Relaxed structures from a DFT study of one Co atom on free-standing monolayer 1T-PtSe2 with one Pt vacancy

They can include metastable forms and reference structures, such as a clean host or a free molecule. Learned potentials proposed many of the starting structures, and made any amorphous part.

A slab (CoPt15Se32, net moment 1 μB), relaxed in r2SCAN+rVV10:
48
Lattice="14.737 0 0 -7.3685 12.7626 0 0 0 17" pbc="T T F"
Se 12.791 1.085 6.501
Se 1.888 1.114 6.617
Se 11.015 4.227 6.632
Se 1.838 7.401 6.634
Se 5.547 7.413 6.646
Se 3.731 10.613 6.632
Se 5.509 1.012 6.688
Se 9.24 1.031 6.697
Se 0.032 4.228 6.661
Se 3.666 4.179 6.681
Se 7.378 4.177 6.686
Se -1.846 7.406 6.653
Se 9.186 7.425 6.669
Se -3.739 10.581 6.661
Se -0.002 10.611 6.655
Se 7.376 12.422 7.595
Pt 12.906 3.136 7.868
Pt 1.87 9.536 7.949
Pt 5.517 3.136 8.009
Pt 9.214 3.164 8.026
Pt 3.684 6.338 7.965
Pt 7.36 6.33 7.987
Pt 0.017 6.358 7.985
Pt 11.03 6.35 7.977
Pt -1.861 9.539 7.973
Pt 5.504 9.488 8.009
Pt 9.202 9.486 8.021
Pt -3.724 12.721 7.981
Pt 0.004 12.721 8.005
Pt 3.738 12.713 7.975
Pt 1.813 3.176 8.064
Se 3.67 2.077 9.349
Se 7.365 2.081 9.343
Se -1.846 5.326 9.342
Se 1.844 5.313 9.335
Se 5.511 5.279 9.312
Se 9.208 5.295 9.327
Se 3.642 8.442 9.305
Se 0.019 8.492 9.302
Se 7.354 8.466 9.287
Se -5.546 11.593 9.282
Se 1.895 11.648 9.298
Se 5.53 11.573 9.282
Se -1.888 11.658 9.301
Se 11.108 2.107 9.363
Se -3.583 8.419 9.366
Se -0.065 2.175 9.453
Co -1.801 3.301 10.499

A slab (CoPt15Se32, net moment 1 μB), relaxed in r2SCAN+rVV10:
48
Lattice="14.737 0 0 -7.3685 12.7626 0 0 0 17" pbc="T T F"
Se 1.927 1.067 6.524
Se 12.816 1.067 6.522
Se 5.553 1.037 6.558
Se 9.192 1.037 6.559
Se 0.004 4.231 6.565
Se 3.684 4.224 6.59
Se 7.372 4.178 6.558
Se 11.059 4.225 6.59
Se -1.852 7.42 6.585
Se 1.859 7.42 6.585
Se -3.785 10.585 6.647
Se 0.004 10.596 6.59
Se 3.792 10.586 6.646
Se 5.559 7.477 6.673
Se 9.185 7.479 6.675
Se 7.371 12.604 7.768
Pt 5.533 3.149 7.898
Pt 9.211 3.149 7.899
Pt 1.84 3.153 7.901
Pt 12.904 3.153 7.901
Pt 3.687 6.347 7.931
Pt 11.057 6.347 7.932
Pt 0.003 6.359 7.898
Pt -1.868 9.544 7.912
Pt 1.875 9.544 7.912
Pt -3.677 12.746 7.912
Pt 0.004 12.723 7.91
Pt 3.685 12.745 7.914
Pt 7.372 6.316 7.95
Pt 5.547 9.513 8.076
Pt 9.197 9.514 8.079
Se 0.004 2.068 9.186
Se 3.693 2.106 9.238
Se 7.372 2.089 9.228
Se 11.052 2.106 9.238
Se -1.818 5.27 9.23
Se 1.825 5.271 9.23
Se 5.522 5.255 9.249
Se 9.221 5.255 9.25
Se 0.003 8.475 9.236
Se -1.86 11.676 9.231
Se 1.867 11.676 9.231
Se -3.594 8.434 9.307
Se 3.601 8.434 9.306
Se 7.371 8.453 9.393
Se -5.497 11.594 9.425
Se 5.509 11.588 9.425
Co 7.379 10.597 10.478

A slab (CoPt15Se32, net moment 3 μB), relaxed in r2SCAN+rVV10:
48
Lattice="14.737 0 0 -7.3685 12.7626 0 0 0 17" pbc="T T F"
Se 12.678 1.051 6.964
Se 11.062 4.195 7.149
Se 3.757 10.662 7.127
Co 6.244 11.503 7.054
Se 1.886 1.045 7.22
Se 5.487 1.008 7.223
Se 9.204 1.022 7.198
Se 0.032 4.216 7.177
Se 3.698 4.193 7.171
Se 7.369 4.22 7.183
Se -1.826 7.406 7.154
Se 1.861 7.421 7.161
Se 5.574 7.487 7.177
Se 9.212 7.452 7.2
Se -3.709 10.594 7.213
Se 0.022 10.606 7.186
Pt -1.817 3.148 8.487
Pt 1.854 3.178 8.548
Pt 5.533 3.152 8.521
Pt 9.217 3.159 8.504
Pt 11.076 6.335 8.485
Pt 0.017 6.352 8.494
Pt 3.711 6.358 8.475
Pt 7.378 6.362 8.508
Pt -1.835 9.53 8.495
Pt 1.88 9.531 8.502
Pt -0.002 12.722 8.53
Pt 3.654 12.743 8.53
Pt 9.237 9.491 8.574
Pt 5.528 9.581 8.557
Pt -3.684 12.71 8.573
Se 7.431 12.593 8.704
Se 7.379 2.096 9.847
Se 11.068 2.104 9.828
Se -1.82 5.247 9.792
Se 1.876 5.314 9.815
Se 5.535 5.294 9.819
Se 9.227 5.29 9.818
Se 0.011 8.468 9.823
Se 7.365 8.503 9.821
Se 3.696 2.102 9.879
Se -3.535 8.392 9.894
Se 3.656 8.435 9.858
Se -1.843 11.635 9.86
Se 1.859 11.647 9.855
Se 0.004 2.381 10.007
Se -5.426 11.53 9.967
Se 5.343 11.572 10.036

A slab (CoPt15Se32, net moment 3 μB), relaxed in r2SCAN+rVV10:
48
Lattice="14.737 0 0 -7.3685 12.7626 0 0 0 17" pbc="T T F"
Se 2.156 1.186 6.959
Se 12.573 1.186 6.958
Se -0.004 4.272 7.164
Se 3.729 4.274 7.218
Se 11 4.274 7.218
Se 5.532 1.018 7.296
Se 9.197 1.018 7.296
Se 7.365 4.248 7.264
Se -1.851 7.448 7.271
Se 1.843 7.448 7.271
Se 5.541 7.491 7.324
Se 9.188 7.491 7.324
Se -3.71 10.577 7.302
Se -0.004 10.63 7.297
Se 3.702 10.578 7.302
Co -0.005 1.275 7.78
Se 7.364 11.863 8.382
Pt 1.861 3.215 8.5
Pt 12.869 3.215 8.5
Pt 5.527 3.178 8.582
Pt 9.202 3.178 8.582
Pt -0.004 6.37 8.574
Pt 3.684 6.371 8.594
Pt 7.365 6.371 8.618
Pt 11.046 6.371 8.595
Pt -1.846 9.547 8.628
Pt 1.839 9.547 8.628
Pt -3.696 12.743 8.571
Pt -0.004 12.742 8.639
Pt 3.688 12.743 8.571
Pt -5.485 9.52 8.708
Pt 5.477 9.521 8.707
Se 3.654 2.133 9.876
Se 7.365 2.125 9.936
Se 11.076 2.133 9.876
Se -0.003 2.238 9.915
Se -1.835 5.277 9.885
Se 1.828 5.278 9.884
Se 5.516 5.295 9.918
Se 9.213 5.295 9.918
Se -0.004 8.463 9.936
Se -3.535 8.393 10.042
Se 3.529 8.394 10.041
Se 7.364 8.491 9.967
Se -5.488 11.663 9.956
Se -1.891 11.675 9.957
Se 1.883 11.675 9.957
Se 5.48 11.664 9.955

A slab (CoPt15Se32, net moment 3 μB), relaxed in r2SCAN+rVV10:
48
Lattice="14.737 0 0 -7.3685 12.7626 0 0 0 17" pbc="T T F"
Se 9.156 1.066 6.562
Se 7.28 4.225 6.636
Se 10.951 4.242 6.55
Se -1.852 7.411 6.591
Se 1.838 7.398 6.602
Se -0.004 10.589 6.616
Se 3.747 10.607 6.607
Se 5.428 1.015 6.692
Se 12.954 1.05 6.68
Se 3.59 4.144 6.712
Se -0.013 4.2 6.657
Se 5.517 7.446 6.652
Se 9.117 7.483 6.66
Se -3.736 10.584 6.747
Se 1.663 0.801 7.03
Pt 9.146 3.167 7.926
Pt 12.812 3.232 7.941
Pt -0.009 6.351 7.94
Pt 11.01 6.356 7.9
Pt 1.87 9.54 7.918
Pt -0.004 12.725 7.93
Pt 3.669 12.749 7.906
Pt 5.464 3.139 8.011
Pt 3.662 6.343 7.955
Pt 7.317 6.353 7.982
Pt -1.827 9.51 7.975
Pt 5.527 9.545 8.004
Pt 1.756 3.107 8.09
Pt 9.246 9.471 8.151
Pt -3.667 12.655 8.16
Co 14.443 0.374 8.39
Se 10.982 2.117 9.238
Se 1.858 11.677 9.224
Se 7.343 2.079 9.277
Se 1.81 5.313 9.303
Se 5.487 5.283 9.309
Se 9.183 5.291 9.262
Se -1.892 5.35 9.259
Se -3.574 8.36 9.324
Se 0.037 8.46 9.272
Se 3.635 8.453 9.279
Se 7.325 8.481 9.34
Se -1.72 11.615 9.342
Se 5.438 11.66 9.286
Se 3.641 2.068 9.415
Se -0.191 2.443 9.513
Se -4.903 11.261 9.776
Se -6.656 12.574 10.45

A slab (CoPt15Se32, net moment 3 μB), relaxed in r2SCAN+rVV10:
48
Lattice="14.737 0 0 -7.3685 12.7626 0 0 0 17" pbc="T T F"
Se -1.848 7.391 6.514
Se 1.844 7.391 6.514
Se 5.568 7.355 6.486
Se 9.164 7.356 6.486
Se 5.478 0.978 6.627
Se 9.255 0.978 6.627
Se 3.657 4.124 6.603
Se 7.366 4.128 6.576
Se 11.075 4.124 6.602
Se -3.762 10.605 6.564
Se -0.002 10.585 6.556
Se 3.758 10.605 6.564
Se -0.002 4.184 6.66
Se 1.64 0.919 6.892
Se 13.093 0.919 6.893
Pt 3.704 6.332 7.834
Pt 11.028 6.332 7.833
Pt -1.876 9.522 7.85
Pt 1.871 9.522 7.849
Pt 5.515 3.1 7.936
Pt 9.218 3.1 7.936
Pt 7.366 6.281 7.86
Pt -0.002 6.364 7.882
Pt 5.568 9.473 7.873
Pt 9.165 9.474 7.873
Pt -0.002 12.685 7.916
Pt 1.825 3.165 8.05
Pt 12.908 3.165 8.049
Pt -3.726 12.678 7.987
Pt 3.721 12.678 7.988
Co 7.367 12.556 8.275
Se 5.519 5.262 9.203
Se 9.214 5.263 9.203
Se -1.891 5.381 9.225
Se 1.887 5.381 9.225
Se -3.678 8.428 9.162
Se 3.673 8.429 9.162
Se 7.366 8.407 9.165
Se -0.002 8.481 9.183
Se -1.844 11.607 9.229
Se 1.839 11.607 9.229
Se 7.366 2.048 9.254
Se 3.681 2.054 9.325
Se 11.052 2.055 9.325
Se -5.494 11.465 9.283
Se 5.49 11.465 9.282
Se -0.002 2.818 9.72
Se -0.008 0.677 10.514

A slab (CoPt15Se32, net moment 3 μB), relaxed in r2SCAN+rVV10:
48
Lattice="14.737 0 0 -7.3685 12.7626 0 0 0 17" pbc="T T F"
Se 5.498 1.016 7.133
Se 9.234 1.016 7.133
Se 1.917 1.106 7.078
Se 12.815 1.106 7.077
Se 3.683 4.196 7.127
Se 7.366 4.201 7.143
Se 11.049 4.196 7.127
Se -1.851 7.401 7.115
Se 1.847 7.401 7.115
Se -3.76 10.589 7.129
Se -0.002 10.601 7.104
Se 3.756 10.589 7.129
Se -0.002 4.226 7.151
Se 5.551 7.415 7.152
Se 9.182 7.415 7.152
Co 7.367 10.524 7.287
Se 7.366 12.611 8.339
Pt -1.863 9.536 8.427
Pt 1.859 9.536 8.427
Pt -0.002 12.715 8.448
Pt 5.519 3.137 8.466
Pt 9.213 3.137 8.466
Pt 1.834 3.171 8.486
Pt 12.898 3.171 8.486
Pt 3.679 6.335 8.454
Pt 7.366 6.321 8.485
Pt 11.054 6.335 8.454
Pt -0.002 6.358 8.458
Pt 5.535 9.492 8.523
Pt 9.198 9.492 8.523
Pt -3.704 12.718 8.461
Pt 3.7 12.719 8.461
Se 3.677 2.08 9.799
Se 7.366 2.07 9.787
Se 11.056 2.08 9.798
Se -1.843 5.293 9.786
Se 1.838 5.293 9.786
Se 5.511 5.264 9.793
Se 9.221 5.264 9.793
Se -3.596 8.428 9.828
Se 3.592 8.428 9.828
Se 7.366 8.439 9.827
Se -0.002 8.496 9.757
Se -1.869 11.652 9.763
Se 1.864 11.652 9.763
Se -0.002 2.298 9.923
Se -5.433 11.562 9.875
Se 5.429 11.563 9.874

A slab (CoPt15Se32, net moment 1 μB), relaxed in r2SCAN+rVV10:
48
Lattice="14.737 0 0 -7.3685 12.7626 0 0 0 17" pbc="T T F"
Se -1.848 7.391 6.515
Se 1.844 7.392 6.515
Se 5.568 7.354 6.487
Se 9.165 7.355 6.487
Se 5.478 0.978 6.629
Se 9.255 0.978 6.629
Se 3.657 4.124 6.604
Se 7.366 4.128 6.577
Se 11.075 4.124 6.604
Se -3.761 10.605 6.565
Se -0.002 10.585 6.557
Se 3.757 10.605 6.565
Se -0.002 4.184 6.661
Se 1.642 0.919 6.893
Se 13.091 0.92 6.893
Pt 3.704 6.332 7.835
Pt 11.028 6.333 7.834
Pt 5.515 3.101 7.938
Pt 9.218 3.101 7.938
Pt 7.366 6.281 7.861
Pt -0.002 6.364 7.882
Pt -1.876 9.522 7.851
Pt 1.871 9.522 7.851
Pt 5.567 9.473 7.873
Pt 9.166 9.473 7.873
Pt -0.002 12.685 7.919
Pt -3.725 12.678 7.989
Pt 3.72 12.678 7.989
Pt -1.829 3.165 8.052
Pt 1.825 3.165 8.051
Co 7.367 12.556 8.273
Se 5.519 5.263 9.204
Se 9.214 5.263 9.204
Se -1.891 5.382 9.226
Se 1.887 5.381 9.226
Se -3.677 8.428 9.163
Se 3.673 8.428 9.164
Se 7.366 8.407 9.164
Se -0.002 8.48 9.185
Se -1.844 11.607 9.231
Se 1.84 11.607 9.231
Se 7.366 2.048 9.255
Se 3.682 2.054 9.327
Se 11.051 2.055 9.328
Se -5.495 11.465 9.282
Se 5.49 11.464 9.282
Se -0.002 2.817 9.721
Se -0.006 0.674 10.513

A slab (CoPt15Se32, net moment 1 μB), relaxed in r2SCAN+rVV10:
48
Lattice="14.737 0 0 -7.3685 12.7626 0 0 0 17" pbc="T T F"
Se 2.03 1.131 6.95
Se 12.685 1.131 6.951
Se -0.012 4.202 7.146
Se 7.357 12.514 7.074
Se 5.506 1.013 7.164
Se 9.208 1.013 7.164
Se 3.686 4.209 7.166
Se 7.357 4.211 7.199
Se 11.028 4.209 7.167
Se -1.864 7.399 7.182
Se 1.84 7.399 7.182
Se -3.791 10.563 7.216
Se -0.012 10.576 7.175
Se 3.768 10.562 7.216
Se 5.549 7.447 7.256
Se 9.165 7.447 7.256
Pt 1.819 3.118 8.468
Pt 5.512 3.136 8.511
Pt 9.202 3.136 8.511
Pt 12.895 3.117 8.468
Pt -0.012 6.326 8.489
Pt 3.671 6.331 8.523
Pt 11.043 6.331 8.523
Pt -1.885 9.523 8.502
Pt 1.862 9.523 8.501
Pt -3.728 12.71 8.499
Pt -0.011 12.701 8.5
Pt 3.705 12.71 8.499
Pt 7.357 6.329 8.566
Pt 5.53 9.497 8.65
Pt 9.184 9.497 8.65
Co 7.357 12.588 9.419
Se 3.653 2.074 9.823
Se 7.357 2.068 9.829
Se 11.061 2.074 9.823
Se -1.833 5.217 9.806
Se 1.809 5.217 9.806
Se -0.011 8.452 9.828
Se -1.89 11.668 9.802
Se 1.867 11.668 9.801
Se -0.012 2.179 9.924
Se 5.501 5.251 9.857
Se 9.212 5.252 9.857
Se -3.612 8.407 9.894
Se 3.587 8.406 9.895
Se 7.357 8.45 9.921
Se -5.363 11.549 10.05
Se 5.34 11.549 10.049

A slab (CoPt15Se32, net moment 3 μB), relaxed in r2SCAN+rVV10:
48
Lattice="14.737 0 0 -7.3685 12.7626 0 0 0 17" pbc="T T F"
Se 1.766 1.047 7.203
Se 12.933 1.026 7.203
Se 5.495 1.074 7.179
Se 9.196 1.075 7.175
Se -0.018 4.258 7.172
Se 3.656 4.261 7.179
Se 7.35 4.268 7.178
Se 11.046 4.255 7.182
Se -1.863 7.457 7.171
Se 1.821 7.455 7.174
Se 5.508 7.466 7.177
Se 9.187 7.473 7.182
Se -0.023 10.649 7.173
Se 3.667 10.65 7.172
Se -3.712 10.654 7.171
Se 7.336 10.728 7.209
Pt 3.641 0.015 8.502
Pt 7.347 0.013 8.5
Pt 11.052 0.011 8.496
Co 14.713 0.017 8.5
Pt 1.812 3.185 8.504
Pt 5.504 3.203 8.504
Pt 9.194 3.201 8.503
Pt 12.888 3.18 8.5
Pt -0.021 6.389 8.497
Pt 3.664 6.395 8.501
Pt 7.348 6.399 8.504
Pt 11.033 6.393 8.5
Pt -1.867 9.587 8.496
Pt 1.822 9.586 8.496
Pt 5.515 9.605 8.498
Pt 9.177 9.606 8.5
Se -0.007 2.064 9.797
Se 3.66 2.138 9.828
Se 7.35 2.139 9.826
Se 11.039 2.133 9.828
Se -1.859 5.312 9.818
Se 1.82 5.324 9.825
Se 5.506 5.333 9.827
Se 9.191 5.331 9.829
Se -3.717 8.531 9.818
Se -0.023 8.52 9.822
Se 3.671 8.529 9.821
Se 7.346 8.531 9.829
Se -1.871 11.714 9.823
Se 1.83 11.715 9.821
Se 5.558 11.745 9.797
Se -5.61 11.761 9.791
